Relaxed crystal structures

InNHF (P212121), relaxed in HSE06+D3:
{"group": "P2_12_12_1", "cell": {"a": 5.555, "b": 4.936, "c": 6.43}, "sites": [["In", "4a", 0.3018, 0.0463, 0.1217], ["N", "4a", 0.6355, 0.2682, 0.1356], ["F", "4a", 0.9126, 0.7577, 0.1264], ["H", "4a", 0.7538, 0.1145, 0.1631]]}

InNHCl (P21/c), relaxed in HSE06+D3:
{"group": "P2_1/c", "cell": {"a": 6.55, "b": 6.728, "c": 6.495, "beta": 120.49}, "sites": [["In", "4e", 0.0523, 0.1338, 0.3305], ["N", "4e", 0.1563, 0.1237, 0.704], ["H", "4e", 0.3336, 0.1033, 0.812], ["Cl", "4e", 0.2991, 0.6206, 0.733]]}

InNHF (Pca21), relaxed in HSE06+D3:
{"group": "Pca2_1", "cell": {"a": 6.313, "b": 4.651, "c": 6.051}, "sites": [["In", "4a", 0.8934, 0.8193, 0.25], ["N", "4a", 0.1496, 0.9824, 0.4388], ["H", "4a", 0.2248, 0.7997, 0.489], ["F", "4a", 0.1202, 0.4855, 0.1386]]}

InNHF (P21), relaxed in HSE06+D3:
{"group": "P2_1", "cell": {"a": 4.797, "b": 5.485, "c": 13.323, "beta": 89.87}, "sites": [["In", "2a", 0.7084, 0.954, 0.9399], ["In", "2a", 0.7869, 0.0401, 0.1843], ["In", "2a", 0.8056, 0.0313, 0.4359], ["In", "2a", 0.8117, 0.0319, 0.6932], ["N", "2a", 0.4891, 0.6099, 0.9345], ["N", "2a", 0.011, 0.3781, 0.1749], ["N", "2a", 0.9902, 0.3891, 0.4358], ["N", "2a", 0.9942, 0.3894, 0.6957], ["F", "2a", 0.9918, 0.3249, 0.9392], ["F", "2a", 0.5037, 0.6643, 0.1949], ["F", "2a", 0.4898, 0.7254, 0.4367], ["F", "2a", 0.4922, 0.7099, 0.6832], ["H", "2a", 0.6539, 0.4948, 0.9255], ["H", "2a", 0.8518, 0.4981, 0.1649], ["H", "2a", 0.8164, 0.4966, 0.4367], ["H", "2a", 0.8211, 0.4975, 0.6953]]}

InNHF (P21), relaxed in HSE06+D3:
{"group": "P2_1", "cell": {"a": 4.767, "b": 5.466, "c": 16.844, "beta": 89.97}, "sites": [["In", "2a", 0.7086, 0.954, 0.9522], ["In", "2a", 0.7868, 0.0364, 0.1463], ["In", "2a", 0.8113, 0.027, 0.3459], ["In", "2a", 0.8098, 0.0288, 0.5511], ["In", "2a", 0.8109, 0.0273, 0.7562], ["N", "2a", 0.4889, 0.6088, 0.9482], ["N", "2a", 0.0116, 0.3755, 0.139], ["N", "2a", 0.9897, 0.3871, 0.3462], ["N", "2a", 0.9881, 0.3879, 0.5516], ["N", "2a", 0.9916, 0.3864, 0.7587], ["F", "2a", 0.992, 0.3214, 0.9519], ["F", "2a", 0.5051, 0.6645, 0.1545], ["F", "2a", 0.4921, 0.7265, 0.3472], ["F", "2a", 0.4922, 0.7301, 0.55], ["F", "2a", 0.4911, 0.7095, 0.7489], ["H", "2a", 0.655, 0.4936, 0.9414], ["H", "2a", 0.8511, 0.4956, 0.1313], ["H", "2a", 0.8137, 0.4936, 0.3463], ["H", "2a", 0.8132, 0.4957, 0.5516], ["H", "2a", 0.8169, 0.4942, 0.7587]]}

InNHF (Pmn21), relaxed in HSE06+D3:
{"group": "Pmn2_1", "cell": {"a": 3.381, "b": 5.246, "c": 4.981}, "sites": [["In", "2a", 0.5, 0.2015, 0], ["F", "2a", 0, 0.4088, 0.2471], ["N", "2a", 0, 0.1206, 0.7611], ["H", "2a", 0, 0.2548, 0.6138]]}
